Relaxed surfaces of ThPbO4 (P21/c)

Miller indices refer to the conventional cell with roughly a = 10.6 Å, b = 11.4 Å, c = 5.5 Å, beta = 90.2°. A slab's termination, or an adsorbate's site, needn't be the most stable one. Unless it was free, the lattice is the bulk crystal's, which may come from another functional.

A (010) slab (32 O, 8 Pb and 8 Th atoms), relaxed in r2SCAN+rVV10:
48
Lattice="5.5142 0 0 0.0841 10.5913 0 0 0 26.668" pbc="T T F"
O 2.89 4.037 7.943
O 0.134 6.805 7.952
O 2.625 9.171 7.961
O 0.181 1.155 8.062
Pb 4.191 8.019 8.654
Th 4.21 2.631 8.972
Th 1.611 5.432 9.092
Pb 1.386 10.435 9.188
O 2.724 1.242 10.02
O 3.344 6.622 9.984
O 5.22 9.299 9.956
O 0.147 3.98 10.095
O 2.909 3.983 10.661
O 5.446 1.268 10.826
O 2.361 9.364 10.932
O 0.644 6.551 10.965
Pb 4.113 10.46 11.54
Th 1.509 2.581 11.845
Th 4.283 5.444 11.845
Pb 1.332 8.046 12.281
O 5.07 9.117 12.84
O 3.237 1.327 12.852
O 0.086 3.964 12.997
O 2.778 6.686 13.141
O 2.82 3.905 13.527
O 5.513 6.628 13.671
O 0.528 1.475 13.828
O 2.361 9.264 13.816
Pb 4.267 2.545 14.387
Th 1.316 5.147 14.823
Th 4.09 8.01 14.823
Pb 1.486 0.131 15.128
O 3.237 1.227 15.736
O 4.954 4.041 15.703
O 0.152 9.323 15.842
O 2.689 6.608 16.007
O 5.451 6.611 16.573
O 2.874 9.349 16.648
O 0.378 1.292 16.712
O 2.254 3.969 16.684
Pb 4.213 0.157 17.479
Th 3.987 5.159 17.576
Th 1.389 7.96 17.696
Pb 1.407 2.572 18.014
O 5.417 9.436 18.606
O 2.973 1.42 18.707
O 5.465 3.786 18.716
O 2.709 6.554 18.725

A (100) slab (64 O, 16 Pb and 16 Th atoms), relaxed in r2SCAN+rVV10 with the first 52 atoms held:
96
Lattice="5.5142 0 0 0 11.4146 0 0 0 36.5074" pbc="T T F"
Th 4.077 1.494 12.825
Th 1.32 4.213 12.825
Th 4.278 7.201 13.091
Th 1.521 9.921 13.091
O 2.745 0.262 14.292
O 5.465 2.701 14.277
O 2.708 3.006 14.277
O 5.503 5.445 14.292
O 2.753 5.891 14.338
O 0.587 8.132 14.282
O 3.344 8.99 14.282
O 5.51 11.231 14.338
Th 1.305 1.445 15.647
Th 4.062 4.262 15.647
Pb 1.286 6.735 15.672
Pb 4.043 10.387 15.672
O 5.036 6.201 16.783
O 2.279 10.921 16.783
O 5.042 0.499 16.888
O 2.285 5.208 16.888
O 2.297 8.021 17.001
O 5.054 9.101 17.001
O 2.819 2.526 17.073
O 0.062 3.181 17.073
Pb 4.076 7.478 18.106
Pb 1.319 9.644 18.106
Pb 4.363 1.771 18.401
Pb 1.606 3.937 18.401
O 0.106 8.233 19.434
O 2.863 8.888 19.434
O 0.628 2.314 19.506
O 3.385 3.393 19.506
O 3.397 6.207 19.619
O 0.64 10.915 19.619
O 3.404 0.493 19.724
O 0.647 5.214 19.724
Pb 1.639 1.027 20.835
Pb 4.396 4.68 20.835
Th 1.62 7.152 20.86
Th 4.377 9.969 20.86
O 0.173 0.183 22.169
O 2.338 2.424 22.226
O 5.095 3.283 22.226
O 2.93 5.524 22.169
O 0.18 5.97 22.215
O 2.974 8.408 22.23
O 0.217 8.714 22.23
O 2.937 11.152 22.215
Th 4.161 1.494 23.416
Th 1.404 4.213 23.416
Th 4.362 7.201 23.682
Th 1.605 9.921 23.682
Pb 4.3 1.683 7.642
Pb 1.543 4.025 7.642
O 0.661 2.209 8.684
O 3.419 3.498 8.684
O 3.41 6.418 8.861
O 0.653 10.704 8.861
O 3.423 0.403 9.132
O 0.665 5.305 9.132
O 3.875 7.721 9.287
O 1.118 9.401 9.287
Pb 1.598 0.992 10.176
Pb 4.355 4.715 10.176
Th 1.545 7.227 10.24
Th 4.302 9.895 10.24
O 0.097 0.118 11.504
O 2.854 5.589 11.504
O 2.258 2.423 11.602
O 5.015 3.284 11.602
O 0.145 5.996 11.616
O 2.902 11.126 11.616
O 2.783 8.428 11.708
O 0.026 8.693 11.708
O 0.142 2.721 24.8
O 2.9 2.986 24.8
O 2.78 0.289 24.892
O 0.023 5.419 24.892
O 0.667 8.13 24.905
O 3.424 8.992 24.905
O 2.828 5.825 25.003
O 0.071 11.296 25.003
Th 1.38 1.519 26.267
Th 4.137 4.188 26.267
Pb 1.327 6.699 26.332
Pb 4.084 10.422 26.332
O 4.565 2.013 27.221
O 1.808 3.694 27.221
O 5.017 6.11 27.375
O 2.26 11.012 27.375
O 5.03 0.71 27.646
O 2.273 4.997 27.646
O 2.264 7.916 27.824
O 5.021 9.205 27.824
Pb 4.14 7.39 28.865
Pb 1.383 9.732 28.865

A (221) slab (192 O, 48 Pb and 48 Th atoms), relaxed in r2SCAN+rVV10 with the first 96 atoms held:
288
Lattice="15.23 0 0 -7.305 13.7518 0 0 0 34.2592" pbc="T T F"
O 2.862 5.692 14.176
O -0.839 12.689 14.195
O 6.129 5.743 14.481
O 0.743 3.207 14.611
O 6.5 12.513 14.639
O 2.654 12.752 14.596
O 9.975 5.794 14.719
O 4.774 10.043 14.681
O -5.464 12.212 14.707
O 11.951 2.676 14.845
O -1.763 5.399 14.811
O -3.285 9.553 14.844
O 8.01 2.721 14.92
O 0.656 9.639 14.857
Pb 4.334 6.976 15.175
Pb -1.298 3.411 15.265
Th 7.965 0.307 15.363
O 3.892 2.71 15.36
O 7.924 9.537 15.424
Pb -5.266 10.219 15.366
Th -1.321 10.732 15.438
Th 11.92 0.291 15.474
Th 2.634 10.636 15.494
Pb -6.935 13.622 15.517
Th 6.033 3.687 15.602
Pb 2.352 4.109 15.559
Th -3.262 6.998 15.638
Th 8.014 7.095 15.582
O 14.06 1.268 15.716
Th 9.987 3.672 15.713
Pb 0.684 7.512 15.711
O 2.724 8.194 15.653
Pb 4.02 0.568 15.811
Pb 6.314 10.755 15.901
O 6.002 1.303 16.231
O 9.942 1.258 16.156
O 9.991 8.092 16.219
O -1.298 8.178 16.232
O -2.82 12.332 16.265
O 4.148 5.218 16.438
O 0.881 5.519 16.369
O 5.874 7.688 16.395
O 0.673 11.937 16.358
O 1.98 0.772 16.465
O 7.994 4.978 16.48
O 4.518 11.988 16.595
O 11.486 5.042 16.882
O 7.785 12.038 16.9
O -1.1 3.554 17.359
O -4.801 10.55 17.378
O 2.167 3.605 17.664
O 12.01 1.068 17.794
O 2.537 10.374 17.822
O -1.309 10.614 17.779
O 6.012 3.655 17.902
O 0.811 7.904 17.864
O 5.804 10.073 17.89
O 7.988 0.537 18.028
O 9.505 3.26 17.994
O 7.983 7.414 18.027
O -3.306 7.5 18.04
O 4.048 0.582 18.103
Pb 9.97 1.272 18.448
Pb 0.371 4.837 18.358
O -0.07 0.572 18.543
Pb 6.001 8.08 18.548
Th -3.302 11.92 18.546
O 3.961 7.398 18.607
Th 9.947 8.594 18.621
Pb 13.62 1.97 18.742
Th -1.329 8.497 18.677
Pb 4.333 11.483 18.7
Th 0.652 11.905 18.657
Th 2.07 1.549 18.785
Th 8.006 4.86 18.821
Th 4.051 4.956 18.765
O -1.239 6.055 18.835
Th 6.025 1.533 18.896
Pb 11.951 5.373 18.894
O 2.792 12.882 18.899
Pb 7.983 12.182 18.994
Pb 2.351 8.616 19.084
O -1.325 12.871 19.339
O 6.029 5.954 19.402
O 9.97 6.039 19.415
O 8.447 10.193 19.448
O -5.266 12.916 19.414
O -3.29 9.798 19.541
O 0.185 3.079 19.621
O 12.149 3.38 19.552
O 1.911 5.549 19.578
O 5.942 12.386 19.648
O 4.031 2.84 19.663
O 0.556 9.849 19.778
O 7.524 2.903 20.065
O 3.823 9.9 20.083
O -4.419 10.033 7.715
O -0.783 3.228 7.941
O 9.678 2.823 8.113
O 8.587 7.491 8.056
O -1.11 10.127 8.089
O 6.409 3.09 8.241
O 2.711 3.404 8.172
O 4.68 0.386 8.339
O 5.938 9.738 8.339
O 2.636 10.18 8.349
O 0.656 0.11 8.422
O 11.884 0.161 8.43
O 0.691 6.956 8.418
O 4.637 6.957 8.481
O -3.385 6.892 8.642
O 8.022 0.05 8.68
Pb 6.625 7.815 8.78
Pb -2.949 11.133 8.78
Pb 10.01 0.943 9.015
Th 2.688 1.245 9.021
Th 13.933 1.361 8.951
Th 0.69 4.564 8.95
Th 4.602 4.59 9
Pb 10.227 8.406 8.96
Pb 8.23 4.035 9.061
O 6.798 5.568 9.106
Th 0.747 11.354 9.114
Th -1.188 8.002 9.166
Th 4.601 11.288 9.186
Pb 6.304 1.218 9.306
Th 2.668 8.008 9.278
O -4.509 12.482 9.322
Pb 11.911 4.902 9.444
Pb 8.679 11.916 9.39
O 12.27 2.88 9.783
O -1.305 5.605 9.833
O 2.656 5.587 9.769
O 8.677 9.852 9.83
O 2.668 12.434 9.846
O 6.631 12.436 9.784
O 0.75 2.453 9.962
O 9.85 5.071 10.021
O 0.684 9.245 10.047
O -3.106 9.344 10.027
O -1.41 11.944 10.005
O 4.427 2.588 10.162
O 7.843 2.403 10.45
O 4.113 9.359 10.489
O 6.77 7.871 10.933
O 10.399 1.13 11.07
O 10.053 7.89 11.133
O 13.896 1.174 11.286
O 4.75 5.265 11.34
O 5.849 0.643 11.422
O 2.539 0.894 11.357
O -1.244 7.925 11.453
O 0.691 4.815 11.579
O 2.207 7.571 11.578
O 0.688 11.669 11.554
O 4.63 11.785 11.571
O 8.735 12.102 11.554
O 11.958 4.875 11.692
Pb 8.293 9.135 11.89
O 7.844 4.816 12.043
Pb 2.702 5.567 12.043
Pb -1.299 12.395 12.142
Pb 4.354 2.029 12.244
Th 11.922 2.461 12.173
O -3.346 11.651 12.204
Th 2.64 12.853 12.218
Th 0.678 2.437 12.255
Pb 6.316 6.25 12.328
Th -3.249 9.23 12.341
Th 6.58 12.791 12.267
Th 9.962 5.845 12.379
Th 0.709 9.155 12.428
Th -1.263 5.815 12.493
Pb 4.656 9.641 12.498
O 6.69 10.349 12.498
Pb 7.97 2.667 12.56
O 2.795 3.417 12.569
Pb -4.935 12.915 12.697
O -1.318 3.407 12.935
O 9.954 3.46 13.029
O -1.267 10.223 13.015
O 2.666 10.348 13.035
O 8.424 0.676 13.065
O 4.778 7.613 13.128
O 11.97 0.319 13.151
O -3.28 7.116 13.249
O 8.107 7.337 13.21
O 9.842 9.76 13.184
O 5.947 2.915 13.272
O 0.541 0.39 13.377
O 3.855 0.431 13.675
O 0.22 7.182 13.668
O 10.135 1.41 20.584
O 6.465 8.411 20.591
O 13.449 1.45 20.882
O -1.422 8.255 21.049
O 9.965 8.476 21.01
O 0.738 12.677 20.987
O 2.02 1.521 21.109
O 12.073 5.832 21.075
O 1.907 7.979 21.131
O 5.566 1.164 21.194
O 4.019 5.244 21.224
O 7.952 5.369 21.244
O -3.269 12.132 21.23
O 8.003 12.185 21.325
Pb 11.62 2.677 21.562
O 3.89 12.175 21.69
Pb -1.285 12.925 21.699
O -0.005 5.243 21.761
Pb 2.029 5.951 21.762
Th 5.976 6.437 21.831
Th 7.948 9.777 21.766
Th 9.934 6.362 21.918
Pb 0.369 9.342 21.931
Th -3.277 9.747 21.88
Th 4.045 2.739 22.041
Th 0.105 2.801 21.992
Th 6.007 13.155 22.004
Pb 2.331 13.563 22.015
Pb 7.984 3.197 22.117
O 10.031 3.942 22.055
Th -5.237 13.131 22.086
Pb 3.983 10.025 22.216
O -1.159 10.776 22.216
Pb -1.608 6.457 22.369
O -5.273 10.718 22.567
O 13.18 3.49 22.705
O 2.055 3.808 22.688
O 5.997 3.924 22.705
O 4.478 8.021 22.681
O 5.994 10.777 22.68
O 8.141 1.197 22.837
O 7.929 7.667 22.806
O 11.451 0.946 22.902
O 1.935 10.327 22.92
O 0.094 0.666 22.974
O -3.368 7.702 23.126
O 3.591 0.711 23.189
O -0.085 7.721 23.326
O 2.572 6.234 23.77
O -1.158 13.189 23.809
O 2.258 13.004 24.098
O 9.791 6.248 24.232
O 6.001 6.347 24.212
O -3.165 10.521 24.238
O 8.095 3.648 24.254
O 5.935 13.139 24.297
O 4.017 3.158 24.414
O -1.992 5.741 24.43
O 7.99 9.987 24.426
O 0.054 3.156 24.475
O 4.029 10.005 24.49
O -5.585 12.712 24.476
Pb -5.226 10.69 24.816
O 11.194 3.11 24.938
Pb 13.236 3.676 24.87
Pb 7.685 0.622 24.953
Th 4.017 7.585 24.982
Th 5.938 4.238 25.145
Th 2.084 4.304 25.074
Th 7.873 7.59 25.093
Th 11.302 0.595 25.238
Pb 3.98 0.898 25.244
O -0.113 10.024 25.153
Pb -1.545 11.557 25.199
Th 0.057 0.479 25.308
Pb -3.542 7.186 25.299
Th 2.083 11.002 25.259
Th 5.994 11.028 25.309
Pb 9.634 4.459 25.479
Pb 0.06 7.777 25.48
O 5.968 1.79 25.579
O 10.07 8.7 25.617
O 2.106 1.679 25.829
O 13.334 1.73 25.837
O 2.048 8.635 25.778
O 5.994 8.636 25.841
O 9.31 1.455 25.92
O 4.049 5.412 25.91
O 0.747 5.855 25.92
O 0.276 12.502 26.018
O 3.974 12.188 26.087
O -2.993 12.769 26.146
O 7.795 5.465 26.17
O -1.902 8.101 26.203
O 7.468 12.364 26.318
O 11.104 5.559 26.544

A (22-1) slab (192 O, 48 Pb and 48 Th atoms), relaxed in r2SCAN+rVV10 with the first 96 atoms held:
288
Lattice="15.3514 0 0 7.3681 13.7181 0 0 0 34.1609" pbc="T T F"
O 17.999 6.637 14.141
O 13.93 13.461 14.204
O 14.545 6.671 14.518
O 10.59 13.611 14.538
O 12.355 3.993 14.637
O 22.146 13.473 14.604
O 16.503 3.595 14.736
O 7.409 6.297 14.661
O 10.749 6.663 14.671
O 16.089 10.972 14.656
O 18.692 13.112 14.717
O 5.157 3.765 14.795
O 8.827 10.38 14.846
O 20.173 10.5 14.981
Pb 16.436 7.801 15.147
Pb 7.191 4.336 15.301
O 12.975 10.442 15.251
Pb 18.139 11.187 15.313
Pb 12.886 0.77 15.405
Th 5.073 1.273 15.405
O 9.241 3.647 15.355
Th 3.077 4.672 15.384
Th 10.834 11.436 15.438
Th 14.497 4.547 15.483
Th 12.83 8.118 15.512
Th 1.141 1.229 15.557
Th 8.897 7.994 15.611
O 18.085 9.018 15.64
Th 6.902 11.393 15.591
Pb 14.44 11.896 15.59
Pb 9.187 1.479 15.682
O 14.351 2.223 15.744
Pb 4.784 8.329 15.695
Pb 10.89 4.864 15.849
O 7.153 2.165 16.015
O 3.148 2.285 16.149
O 6.818 8.9 16.2
O 11.237 1.694 16.339
O 16.578 6.002 16.324
O 4.566 6.368 16.334
O 10.823 9.071 16.26
O 16.003 13.272 16.278
O 14.971 8.673 16.358
O 12.549 12.911 16.392
O 12.782 5.995 16.477
O 8.753 12.772 16.457
O 20.765 12.923 16.791
O 9.328 6.029 16.854
O 6.639 4.527 17.307
O 17.921 11.351 17.37
O 3.185 4.561 17.684
O 14.582 11.501 17.703
O 16.347 1.882 17.803
O 11.401 4.187 17.827
O 14.74 4.553 17.837
O 20.081 8.862 17.822
O 10.786 11.362 17.769
O 5.143 1.485 17.901
O 7.332 11.002 17.883
O 9.149 1.655 17.961
O 12.819 8.27 18.012
O 8.814 8.39 18.146
Pb 5.076 5.691 18.312
O 16.967 8.332 18.417
O 13.233 1.537 18.52
Pb 11.183 2.226 18.466
Th 7.069 2.561 18.55
Pb 6.779 9.077 18.479
Th 3.137 2.437 18.648
Th 14.825 9.326 18.604
Pb 8.894 12.378 18.571
Th 16.433 12.881 18.57
Th 16.821 6.008 18.678
Th 12.501 12.837 18.723
Th 12.889 5.884 18.777
O 6.725 6.908 18.806
Th 10.893 9.283 18.756
Pb 18.432 9.786 18.756
Pb 20.547 13.087 18.847
O 2.992 0.113 18.909
Pb 8.775 6.219 18.86
Pb 14.882 2.754 19.014
O 11.144 0.055 19.18
O 7.139 0.175 19.315
O 10.809 6.79 19.366
O 14.815 6.961 19.425
O 19.994 11.162 19.443
O 5.218 3.892 19.49
O 8.557 4.258 19.5
O 3.611 6.563 19.524
O 7.245 13.302 19.504
O 16.773 3.885 19.643
O 12.744 10.662 19.623
O 16.54 10.801 19.557
O 13.319 3.918 20.02
O 9.405 10.812 19.957
O 13.966 4.072 8.008
O 3.55 3.71 8.069
O 6.775 11.141 8.066
O 10.408 11.265 8.078
O 0.916 1.355 8.178
O 6.87 3.969 8.195
O 4.521 8.407 8.237
O 15.072 10.52 8.207
O 10.513 4.275 8.269
O 8.596 7.842 8.38
O 12.58 7.938 8.358
O 18.27 11.196 8.388
O 8.792 0.877 8.454
O 4.709 0.905 8.557
O 12.881 1.022 8.605
O 16.61 7.834 8.662
Pb 14.481 8.714 8.949
Pb 8.504 12.09 8.865
Pb 2.789 1.925 8.972
Pb 14.562 2.362 9.001
Pb 5.002 4.914 9.008
Th 12.456 5.434 9.013
Th 10.505 8.951 9.002
Th 10.734 2.081 9.131
Th 8.587 5.468 9.098
Th 6.583 8.863 9.076
Th 16.281 12.229 9.148
Th 6.87 1.882 9.173
O 6.378 6.466 9.221
Th 20.205 12.406 9.176
Pb 18.298 9.18 9.27
Pb 11.907 12.553 9.297
Pb 16.594 5.806 9.382
O 16.359 3.773 9.741
O 14.555 6.452 9.693
O 14.058 13.067 9.666
O 9.944 13.411 9.709
O 10.557 6.586 9.78
O 3.325 5.959 9.928
O 12.208 10.524 9.908
O 18.184 13.416 9.911
O 8.635 10.208 9.981
O 22.305 13.038 10.037
O 8.724 3.276 10.088
O 12.376 3.409 10.073
O 20.364 10.328 10.108
O 5.405 3.32 10.418
O 16.781 10.233 10.422
O 14.158 8.831 11.026
O 2.735 2.026 11.089
O 14.628 2.093 11.189
O 8.383 6.06 11.341
O 10.597 8.831 11.266
O 7.336 1.464 11.43
O 10.719 1.893 11.422
O 18.78 8.473 11.365
O 6.766 8.735 11.422
O 12.531 5.709 11.483
O 12.057 12.917 11.51
O 16.556 5.912 11.608
O 20.147 12.541 11.598
O 16.139 12.571 11.611
O 5.282 5.727 12.027
Pb 12.478 9.95 11.97
Pb 18.612 6.528 12.112
Pb 14.097 13.283 12.098
Pb 8.868 2.905 12.222
Th 16.456 3.42 12.187
Th 14.444 6.799 12.201
O 8.94 12.534 12.169
Th 12.501 3.353 12.344
Th 10.527 6.674 12.256
Th 8.822 10.225 12.329
Th 22.164 13.595 12.254
Pb 3.068 0.291 12.363
Th 20.244 10.094 12.377
Th 18.21 13.502 12.378
Pb 5.161 3.555 12.477
Pb 16.152 10.414 12.452
O 10.36 4.369 12.585
Pb 6.922 6.934 12.625
O 14.115 11.14 12.599
O 3.173 4.312 12.861
O 14.518 4.414 12.944
O 18.169 11.042 12.988
O 4.725 1.592 13.073
O 7.223 3.838 13.136
O 12.578 8.095 13.124
O 15.975 8.455 13.14
O 6.795 11.175 13.06
O 12.755 1.164 13.232
O 1.165 1.337 13.178
O 10.967 10.742 13.197
O 8.8 8.079 13.262
O 9.349 1.286 13.596
O 5.301 8.095 13.631
O 10.665 2.46 20.529
O 6.617 9.269 20.565
O 7.167 2.476 20.898
O 18.563 9.391 20.928
O 15.343 2.1 21.021
O 3.389 2.461 21.037
O 8.744 6.718 21.025
O 14.802 9.218 20.983
O 12.368 13.531 20.964
O 11.242 8.963 21.088
O 16.539 13.098 21.101
O 16.8 6.141 21.217
O 20.517 13.232 21.173
O 12.794 6.244 21.3
Pb 9.045 3.621 21.536
O 5.607 6.187 21.576
O 9.22 13.134 21.562
Pb 15.166 0.142 21.709
Pb 10.806 7 21.684
Th 7.145 0.331 21.832
Th 11.073 0.461 21.784
Th 18.817 7.202 21.817
Pb 12.898 10.264 21.798
Th 20.475 10.771 21.783
Th 5.44 3.882 21.905
Pb 7.098 7.65 21.939
Th 16.522 10.679 21.907
Th 16.874 3.756 21.96
Pb 12.706 4.027 22.049
Th 14.862 7.136 21.974
O 14.394 11.74 21.992
O 10.685 4.829 22.134
Pb 9.238 10.99 22.063
Pb 3.488 0.606 22.191
O 7.195 11.702 22.55
O 14.762 4.643 22.553
O 18.539 11.733 22.563
O 9.2 1.82 22.739
O 3.435 4.847 22.678
O 5.247 8.662 22.739
O 8.631 9.092 22.731
O 11.278 11.356 22.65
O 12.538 2.082 22.796
O 7.584 4.496 22.82
O 5.369 1.724 22.895
O 16.689 8.463 22.972
O 1.808 1.724 23.134
O 13.231 8.529 23.072
O 14.537 0.322 23.738
O 10.562 7.235 23.743
O 10.954 0.228 24.053
O 18.942 7.147 24.088
O 7.243 7.279 24.073
O 16.381 11.236 24.124
O 7.331 0.347 24.18
O 12.641 4.596 24.233
O 3.759 0.031 24.253
O 20.502 10.857 24.25
O 5.409 3.97 24.381
O 14.959 6.782 24.42
O 16.763 4.103 24.468
O 13.391 10.862 24.452
O 9.277 11.207 24.495
Pb 14.724 4.749 24.779
Pb 13.02 1.376 24.891
O 9.588 4.09 24.94
Pb 11.428 11.72 24.864
Th 5.232 8.475 25.03
Th 9.097 8.674 24.988
Th 18.481 11.867 24.985
Th 7.054 12.045 25.012
Th 9.384 1.692 25.085
Th 3.511 5.121 25.148
Th 7.379 5.087 25.063
Th 5.461 1.605 25.159
Pb 1.486 1.842 25.212
Pb 10.965 5.641 25.153
Pb 16.756 8.193 25.16
Pb 13.178 8.63 25.189
Pb 14.831 12.183 25.296
O 14.707 2.721 25.499
O 18.437 9.533 25.556
O 11.258 9.651 25.604
O 7.174 9.678 25.707
O 3.386 2.617 25.803
O 7.37 2.713 25.781
O 20.416 13.077 25.773
O 11.445 2.149 25.924
O 5.453 6.28 25.892
O 0.894 0.035 25.954
O 9.097 6.586 25.966
O 15.051 9.201 25.983
O 12.417 6.845 26.092
O 12.926 13.009 26.083
O 16.559 13.132 26.095
O 17.352 6.483 26.153
